Relaxed structures from a DFT study of an ordered monolayer of the thiol C10H5F17S (R-SH → RS* + ½ H2, R = 1H,1H,2H,2H-perfluorodecyl) on bare Cu(100)

They can include metastable forms, forms that only their symmetry keeps from distorting, and reference structures, such as a clean host or a free molecule. Many lattices were held, and may come from another functional. Learned potentials proposed many of the starting structures, and made any amorphous part.

A slab (10 C, 20 Cu, 17 F, 4 H and 1 S atoms), relaxed in rev-vdW-DF2 with the first 10 atoms held:
52
Lattice="-5.035 2.5175 0 -2.5175 -5.035 0 0 0 42" pbc="T T F"
Cu -3.776 -3.776 1
Cu -6.294 -1.259 1
Cu -3.776 -1.259 1
Cu -1.259 -1.259 1
Cu -3.776 1.259 1
Cu -5.035 -2.518 2.78
Cu -2.518 -2.518 2.78
Cu -5.035 0 2.78
Cu -2.518 0 2.78
Cu 0 0 2.78
Cu -3.779 -3.784 4.585
Cu -6.292 -1.276 4.627
Cu -3.771 -1.262 4.615
Cu -1.272 -1.246 4.64
Cu -3.77 1.277 4.632
Cu -2.475 -2.509 6.419
Cu -5.04 0.007 6.379
Cu -2.575 -0.02 6.447
Cu -5.037 -2.478 6.457
Cu -5.018 2.484 6.472
S -3.734 -3.665 7.967
H -1.387 -2.337 9.169
H -3.866 -1.801 9.481
C -3.469 -2.82 9.604
C -1.987 -2.801 9.973
H -6.652 -1.31 10.133
H -4.066 -3.367 10.346
F -4.544 1.065 10.871
F -2.103 -0.665 11.017
C -1.787 -1.998 11.246
C -5.365 0.473 11.806
F -5.012 -0.845 11.915
F -2.636 -2.454 12.227
F -5.342 -3.397 12.894
F -0.419 -0.025 13.047
C -5.144 1.169 13.196
C -3.69 1.065 13.781
F -3.381 -0.255 13.92
F -0.959 -1.911 14.098
F -3.704 -2.798 14.936
F -6.324 -1.949 15.047
C -6.028 -3.275 15.184
C -4.585 -3.391 15.792
F -1.751 0.321 15.915
F -4.385 1.193 16.062
F -2.07 -2.239 17.027
F -4.717 -1.402 17.114
C -4.42 -2.73 17.203
C -2.986 -2.833 17.82
F -2.635 -4.123 18.016
F -5.274 -3.326 18.084
F -2.996 -2.202 19.016

A slab (10 C, 20 Cu, 17 F, 4 H and 1 S atoms), relaxed in rev-vdW-DF2 with the first 10 atoms held:
52
Lattice="-5.035 2.5175 0 -2.5175 -5.035 0 0 0 42" pbc="T T F"
Cu -3.776 -3.776 1
Cu -6.294 -1.259 1
Cu -3.776 -1.259 1
Cu -1.259 -1.259 1
Cu -3.776 1.259 1
Cu -5.035 -2.518 2.78
Cu -2.518 -2.518 2.78
Cu -5.035 0 2.78
Cu -2.518 0 2.78
Cu 0 0 2.78
Cu -3.768 -3.775 4.584
Cu -6.306 -1.276 4.645
Cu -3.762 -1.262 4.629
Cu -1.272 -1.253 4.625
Cu -3.775 1.27 4.62
Cu -5.048 -2.476 6.443
Cu -5.035 -0.007 6.381
Cu -2.561 -0.001 6.438
Cu -2.47 -2.485 6.46
Cu -5.022 2.456 6.464
S -3.835 -3.767 7.927
H -2.893 0.591 9.613
C -4.534 -3.779 9.654
H -4.874 -2.755 9.863
F -6.521 -0.723 10.115
H -0.577 -0.201 10.403
C -3.567 -4.289 10.716
C -2.468 -3.307 11.087
F -2.973 -2.025 11.222
H -1.629 0.536 11.63
F -4.758 -0.035 12.092
F -6.224 -2.407 12.245
C -6.818 -1.181 12.439
C -5.748 -0.198 13.021
F -1.318 -1.51 13.239
F -2.769 -3.838 13.377
F -3.035 0.477 14.093
F -4.487 -1.87 14.168
C -5.104 -0.671 14.379
C -4.051 0.319 14.992
F -4.658 1.522 15.196
F -6.105 -0.835 15.289
F -3.872 -4.031 16.115
F -2.791 -1.346 16.154
C -3.428 -0.156 16.358
C -2.394 0.842 16.981
F -5.517 -2.987 17.189
F -4.431 -0.336 17.265
F -1.166 -0.796 18.256
C -1.788 0.399 18.354
F -3.395 -3.705 18.726
F -2.742 0.323 19.305

A slab (10 C, 20 Cu, 17 F, 4 H and 1 S atoms), relaxed in rev-vdW-DF2 with the first 10 atoms held:
52
Lattice="-5.035 2.5175 0 -2.5175 -5.035 0 0 0 42" pbc="T T F"
Cu -3.776 -3.776 1
Cu -6.294 -1.259 1
Cu -3.776 -1.259 1
Cu -1.259 -1.259 1
Cu -3.776 1.259 1
Cu -5.035 -2.518 2.78
Cu -2.518 -2.518 2.78
Cu -5.035 0 2.78
Cu -2.518 0 2.78
Cu 0 0 2.78
Cu -3.785 -3.8 4.644
Cu -6.283 -1.265 4.629
Cu -3.783 -1.25 4.61
Cu -1.259 -1.241 4.623
Cu -3.769 1.267 4.581
Cu -4.987 -2.494 6.432
Cu -2.518 -2.523 6.364
Cu -5.068 -0.007 6.407
Cu -2.525 -4.996 6.471
Cu -2.522 -0.041 6.468
S -3.889 1.203 7.981
H -1.525 -1.564 8.572
C -1.14 -1.481 9.613
C -4.676 0.75 9.628
H -4.467 -0.319 9.752
F -3.319 -2.314 10.002
F -6.68 -1.25 10.016
H -1.374 -0.46 9.955
C -1.993 -2.477 10.374
H -4.142 1.322 10.397
C -1.927 -2.365 11.928
F -4.086 -3.275 12.337
F -2.352 -1.105 12.264
F -5.648 0.019 12.297
F -2.339 -4.654 12.406
C -2.784 -3.401 12.731
C -2.72 -3.259 14.296
F -3.244 -2.047 14.648
F -2.271 0.618 14.608
F -6.446 -0.799 14.675
F -0.389 -0.532 14.814
C -3.504 -4.371 15.074
F -5.262 -2.527 16.529
C -3.545 -4.187 16.657
F -2.543 -3.345 17.052
F -3.333 0.43 17.077
C -4.894 -3.643 17.225
F -0.813 -0.374 17.218
C -4.85 -3.248 18.739
F -4.084 -2.153 18.933
F -6.109 -2.967 19.146
F -1.85 0.771 19.488

A slab (10 C, 24 Cu, 17 F, 4 H and 1 S atoms), relaxed in rev-vdW-DF2 with the first 12 atoms held:
56
Lattice="5.035 0 0 0 7.5525 0 0 0 42" pbc="T T F"
Cu 1.259 1.259 1
Cu 3.776 1.259 1
Cu 1.259 3.776 1
Cu 3.776 3.776 1
Cu 1.259 6.294 1
Cu 3.776 6.294 1
Cu 0 0 2.78
Cu 2.518 0 2.78
Cu 0 2.518 2.78
Cu 2.518 2.518 2.78
Cu 0 5.035 2.78
Cu 2.518 5.035 2.78
Cu 1.258 1.283 4.639
Cu 3.776 1.264 4.618
Cu 1.258 3.779 4.641
Cu 3.776 3.78 4.588
Cu 1.259 6.271 4.641
Cu 3.777 6.288 4.621
Cu 0.006 0.002 6.415
Cu 2.51 0.002 6.413
Cu 0.026 2.461 6.467
Cu 2.491 2.466 6.46
Cu 0.031 5.097 6.475
Cu 2.49 5.097 6.477
S 3.786 3.777 7.86
F 1.672 1.935 9.421
H 4.34 1.634 9.643
C 3.86 3.756 9.721
H 4.805 4.254 9.981
H 3.028 4.382 10.073
F 3.109 7.132 10.225
C 3.831 2.346 10.313
C 2.437 1.838 10.57
F 1.016 7.495 10.852
C 2.31 0.348 11.033
H 4.374 2.341 11.269
F 1.786 2.609 11.53
F 2.03 5.346 12.243
F 4.203 5.843 12.269
C 2.672 0.077 12.54
C 2.992 6.12 12.835
F 3.778 0.809 12.884
F 1.629 0.489 13.313
F 4.378 3.781 13.791
F 2.235 3.491 14.285
C 3.058 5.725 14.351
C 3.359 4.197 14.602
F 1.86 6.006 14.936
F 4.029 6.483 14.942
F 4.771 1.74 15.586
C 3.76 3.86 16.079
F 2.675 1.712 16.257
F 4.981 4.406 16.343
C 3.867 2.331 16.398
F 2.837 4.399 16.928
F 4.276 2.192 17.678

A slab (10 C, 24 Cu, 17 F, 4 H and 1 S atoms), relaxed in rev-vdW-DF2 with the first 12 atoms held:
56
Lattice="2.5175 7.5525 0 -5.035 0 0 0 0 42" pbc="T T F"
Cu -3.776 1.259 1
Cu -1.259 1.259 1
Cu -1.259 3.776 1
Cu 1.259 3.776 1
Cu -1.259 6.294 1
Cu 1.259 6.294 1
Cu -2.518 0 2.78
Cu 0 0 2.78
Cu -2.518 2.518 2.78
Cu 0 2.518 2.78
Cu -2.517 5.035 2.78
Cu 0 5.035 2.78
Cu -3.77 1.257 4.648
Cu -1.267 1.257 4.604
Cu -1.26 3.768 4.615
Cu 1.259 6.308 4.621
Cu -3.778 3.757 4.656
Cu -1.255 6.318 4.663
Cu -2.512 5.045 6.417
Cu 0.008 5.029 6.412
Cu -2.551 2.575 6.484
Cu 0.013 2.559 6.453
Cu -2.494 7.515 6.479
Cu -0.025 7.494 6.5
S -1.224 1.278 7.92
H -3.934 2.268 9.16
F -1.15 4.089 9.473
C -0.771 1.341 9.737
F 1.012 4.571 9.683
H -0.479 0.314 9.996
C 0.384 2.302 10.001
C -0.001 3.77 10.169
H -1.682 1.602 10.294
H -4.103 1.99 10.906
F 0.065 6.526 11.194
F -1.997 5.752 11.455
C -0.227 4.18 11.657
C -0.714 5.653 11.908
F -1.172 3.335 12.191
F 0.953 3.97 12.319
F -4.809 0.295 12.988
F -2.676 0.877 13.131
C -0.673 6.113 13.411
C -3.639 0.053 13.648
F 0.607 5.997 13.869
F -1.482 5.288 14.14
F 0.123 2.477 14.611
C -3.85 0.411 15.165
F -2.772 2.547 15.208
C -3.972 1.947 15.448
F -2.481 7.36 15.59
F -0.285 7.477 15.89
C 0.64 2.316 16.909
F 0.694 3.662 17.039
F -0.62 1.91 17.17
F -3.558 1.758 17.811

A slab (10 C, 24 Cu, 17 F, 4 H and 1 S atoms), relaxed in rev-vdW-DF2 with the first 12 atoms held:
56
Lattice="-5.035 5.035 0 -2.5175 -5.035 0 0 0 42" pbc="T T F"
Cu -3.776 -1.259 1
Cu -1.259 -1.259 1
Cu -6.294 1.259 1
Cu -3.776 1.259 1
Cu -1.259 1.259 1
Cu -3.776 3.776 1
Cu -2.518 -2.517 2.78
Cu -5.035 0 2.78
Cu -2.518 0 2.78
Cu 0 0 2.78
Cu -5.035 2.518 2.78
Cu -2.518 2.518 2.78
Cu -6.28 -1.259 4.609
Cu -1.28 -1.257 4.615
Cu -3.778 -1.249 4.601
Cu -6.293 1.258 4.642
Cu -1.266 1.263 4.628
Cu -3.766 1.248 4.655
Cu -5.048 2.544 6.393
Cu -2.568 2.51 6.444
Cu -5.026 5.008 6.387
Cu -2.492 -2.574 6.471
Cu -2.458 0.018 6.476
Cu -5.078 0.07 6.507
S -3.805 -1.323 7.928
H -3.001 -3.822 9.039
H -5.026 -2.327 9.738
C -3.985 -1.982 9.66
C -2.988 -3.115 9.889
H -1.963 -2.72 9.983
H -3.825 -1.143 10.351
F -4.803 4.163 10.476
F -2.05 0.516 10.977
C -3.341 -3.89 11.142
C -7.335 0.04 11.508
F -6.1 0.631 11.566
F -3.465 -3.037 12.216
F -3.907 2.329 12.243
F -1.249 -1.369 12.732
C -5.084 4.309 12.852
C -3.99 3.254 13.246
F -5.311 -1.135 13.357
F -2.645 -4.848 13.861
F -3.097 0.512 14.041
F -5.472 1.85 14.48
C -4.281 2.506 14.6
C -3.187 1.462 15.019
F -4.504 -2.931 15.131
F -4.378 3.435 15.594
F -2.262 -1.281 15.882
F -4.661 0.073 16.297
C -3.473 0.738 16.38
C -2.388 -0.305 16.808
F -1.188 0.287 16.992
F -3.551 1.666 17.379
F -2.777 -0.868 17.975

A slab (10 C, 28 Cu, 17 F, 4 H and 1 S atoms), relaxed in rev-vdW-DF2 with the first 14 atoms held:
60
Lattice="-7.5525 2.5175 0 -2.5175 -5.035 0 0 0 42" pbc="T T F"
Cu -3.776 -3.776 1
Cu -8.811 -1.259 1
Cu -6.294 -1.259 1
Cu -3.776 -1.259 1
Cu -1.259 -1.259 1
Cu -6.294 1.259 1
Cu -3.776 1.259 1
Cu -7.553 -2.517 2.78
Cu -5.035 -2.518 2.78
Cu -2.518 -2.518 2.78
Cu -7.553 0 2.78
Cu -5.035 0 2.78
Cu -2.518 0 2.78
Cu 0 0 2.78
Cu -6.293 -3.773 4.613
Cu -3.794 -3.778 4.636
Cu -8.798 -1.276 4.627
Cu -1.275 -1.244 4.627
Cu -6.282 1.26 4.629
Cu -6.286 -1.255 4.667
Cu -3.788 -1.265 4.66
Cu -2.48 -2.564 6.42
Cu -7.587 0.042 6.432
Cu -0.009 -0.004 6.418
Cu -4.967 -2.493 6.493
Cu -7.602 -2.429 6.51
Cu -2.488 -0.093 6.505
Cu -5.101 -0.011 6.478
S -3.789 1.256 7.886
F -3.469 -3.359 9.467
C -3.97 1.108 9.729
H -2.443 -0.445 9.833
H -4.877 0.504 9.884
H -6.67 -2.914 10.114
C -2.784 0.432 10.41
C -4.113 -3.687 10.642
F -8.632 -0.824 10.751
F -7.71 2.027 11.05
F -4.527 -2.49 11.208
H -3.113 0.069 11.397
C -3.066 -4.334 11.607
C -1.777 -3.499 11.916
F -6.395 -0.563 12.165
F -2.158 -2.271 12.377
F -7.954 -2.839 12.498
F -3.708 -4.592 12.791
C -8.368 -1.628 12.984
C -7.094 -0.771 13.321
F -4.145 -0.369 13.558
F -7.501 0.43 13.822
F -5.718 -2.644 13.902
F -9.055 -1.824 14.143
C -6.129 -1.431 14.376
C -4.851 -0.588 14.707
F -5.23 0.611 15.235
F -3.39 -2.424 15.257
F -6.815 -1.616 15.541
C -3.864 -1.25 15.727
F -2.822 -0.405 15.907
F -4.463 -1.46 16.917

A slab (10 C, 28 Cu, 17 F, 4 H and 1 S atoms), relaxed in rev-vdW-DF2 with the first 14 atoms held:
60
Lattice="-7.5525 2.5175 0 -2.5175 -5.035 0 0 0 42" pbc="T T F"
Cu -3.776 -3.776 1
Cu -8.811 -1.259 1
Cu -6.294 -1.259 1
Cu -3.776 -1.259 1
Cu -1.259 -1.259 1
Cu -6.294 1.259 1
Cu -3.776 1.259 1
Cu -7.553 -2.517 2.78
Cu -5.035 -2.518 2.78
Cu -2.518 -2.518 2.78
Cu -7.553 0 2.78
Cu -5.035 0 2.78
Cu -2.518 0 2.78
Cu 0 0 2.78
Cu -3.76 -1.257 4.623
Cu -1.252 -1.257 4.613
Cu -6.312 -1.242 4.625
Cu -3.761 1.242 4.621
Cu -6.315 1.26 4.64
Cu -3.759 -3.773 4.665
Cu -8.821 -1.262 4.664
Cu -7.519 -2.563 6.42
Cu -5.065 -2.481 6.408
Cu -5.038 -0.005 6.399
Cu -10.002 -2.494 6.508
Cu -2.575 -2.524 6.482
Cu -7.52 -0.088 6.514
Cu -2.544 0.075 6.487
S -1.285 -1.272 7.925
H -3.477 -2.433 9.294
F -3.573 0.462 9.28
F -5.253 -0.935 9.698
C -1.598 -1.453 9.76
C -3.062 -1.76 10.069
C -3.996 -0.555 10.118
H -8.515 0.228 10.08
H -1.239 -0.533 10.242
F -6.949 -2.665 10.945
H -3.145 -2.294 11.031
F -6.249 1.098 10.988
C -4.15 0.083 11.534
C -5.059 1.36 11.61
F -2.897 0.432 11.977
F -2.344 -4.54 12.439
F -4.654 -0.872 12.379
F -8.002 -0.868 12.497
C -7.906 -3.188 13.069
C -8.721 -1.845 13.122
F -2.132 -1.714 13.705
F -6.121 0.88 13.69
F -6.738 -3.004 13.753
F -3.761 -3.149 14.2
C -2.542 -2.676 14.588
C -9.063 -1.337 14.572
F -7.906 -0.919 15.163
F -9.588 -2.358 15.306
F -3.725 -1.053 15.836
C -2.745 -1.977 15.972
F -1.62 -1.355 16.379
F -3.118 -2.875 16.91

A slab (10 C, 28 Cu, 17 F, 4 H and 1 S atoms), relaxed in rev-vdW-DF2 with the first 14 atoms held:
60
Lattice="-7.5525 2.5175 0 -2.5175 -5.035 0 0 0 42" pbc="T T F"
Cu -3.776 -3.776 1
Cu -8.811 -1.259 1
Cu -6.294 -1.259 1
Cu -3.776 -1.259 1
Cu -1.259 -1.259 1
Cu -6.294 1.259 1
Cu -3.776 1.259 1
Cu -7.553 -2.517 2.78
Cu -5.035 -2.518 2.78
Cu -2.518 -2.518 2.78
Cu -7.553 0 2.78
Cu -5.035 0 2.78
Cu -2.518 0 2.78
Cu 0 0 2.78
Cu -3.79 -3.777 4.623
Cu -8.794 -1.275 4.626
Cu -1.275 -1.243 4.623
Cu -6.273 1.257 4.64
Cu -3.781 1.256 4.615
Cu -6.284 -1.255 4.66
Cu -3.791 -1.259 4.668
Cu -2.488 -2.556 6.412
Cu -10.065 -2.518 6.399
Cu -7.587 0.041 6.421
Cu -4.976 -2.507 6.473
Cu -7.582 -2.433 6.512
Cu -2.491 -0.074 6.492
Cu -5.101 -0.017 6.504
S -6.25 -3.74 7.941
H -4.085 -2.393 9.166
F -1.327 -0.257 9.311
F -2.21 -3.793 9.572
C -5.884 -3.457 9.756
C -4.429 -3.05 9.989
C -3.433 -4.201 10.063
H -6.559 -2.646 10.064
H -3.648 0.66 10.292
F -6.508 1.39 10.567
H -4.341 -2.467 10.923
F -8.315 0.436 11.412
C -3.186 -4.741 11.499
C -7.428 1.457 11.575
F -6.099 -0.935 12.148
F -1.885 0.094 12.103
F -2.519 -3.782 12.211
F -7.981 -3.128 12.828
C -6.66 1.257 12.932
C -6.38 -0.242 13.298
F -4.018 -0.239 13.572
F -7.5 -0.755 13.873
F -5.28 -2.788 13.996
F -7.383 1.803 13.954
C -5.171 -0.424 14.28
F -2.731 -2.274 14.767
C -5.093 -1.831 14.955
F -5.255 0.523 15.259
C -3.731 -2.142 15.663
F -6.079 -1.935 15.889
F -3.856 -3.305 16.34
F -3.415 -1.158 16.535
